Relaxed structures from a DFT study of a free-standing (111) film of 4 cation layers cut from cubic (fluorite, Fm-3m) CeO2; bare

They can include metastable forms, forms that only their symmetry keeps from distorting, and reference structures, such as a clean host or a free molecule. Many lattices were held, and may come from another functional. Learned potentials proposed many of the starting structures, and made any amorphous part.

A film (16 Ce and 32 O atoms), relaxed in r2SCAN+rVV10:
48
Lattice="7.6747 0 0 3.8374 6.6465 0 0 0 24.9" pbc="T T F"
O 0 0 7.01
O 3.837 0 7.01
O 1.918 3.323 7.01
O 5.755 3.324 7.009
Ce 1.918 1.109 7.77
Ce 5.755 1.108 7.77
Ce 3.837 4.431 7.77
Ce 7.674 4.432 7.77
O 3.837 2.216 8.561
O 7.674 2.216 8.561
O 5.755 5.539 8.561
O 9.593 5.539 8.56
O 1.918 1.108 10.084
O 5.755 1.108 10.084
O 3.837 4.431 10.084
O 7.674 4.431 10.084
Ce 3.837 2.216 10.881
Ce 7.674 2.216 10.881
Ce 5.755 5.539 10.881
Ce 9.593 5.539 10.881
O 3.836 0 11.664
O 7.674 0 11.664
O 5.755 3.323 11.664
O 9.592 3.323 11.664
O 3.836 2.216 13.236
O 7.673 2.216 13.236
O 5.755 5.539 13.236
O 9.592 5.539 13.236
Ce 3.836 0 14.019
Ce 7.673 0 14.019
Ce 5.755 3.323 14.019
Ce 9.592 3.323 14.019
O 1.917 1.108 14.816
O 5.755 1.108 14.816
O 3.836 4.431 14.816
O 7.674 4.431 14.816
O 3.836 0 16.34
O 7.673 0 16.34
O 5.755 3.323 16.339
O 9.592 3.323 16.34
Ce 1.917 1.107 17.13
Ce 5.755 1.107 17.13
Ce 3.836 4.431 17.13
Ce 7.673 4.431 17.13
O 3.836 2.216 17.891
O 7.673 2.216 17.891
O 5.754 5.539 17.891
O 9.592 5.539 17.89
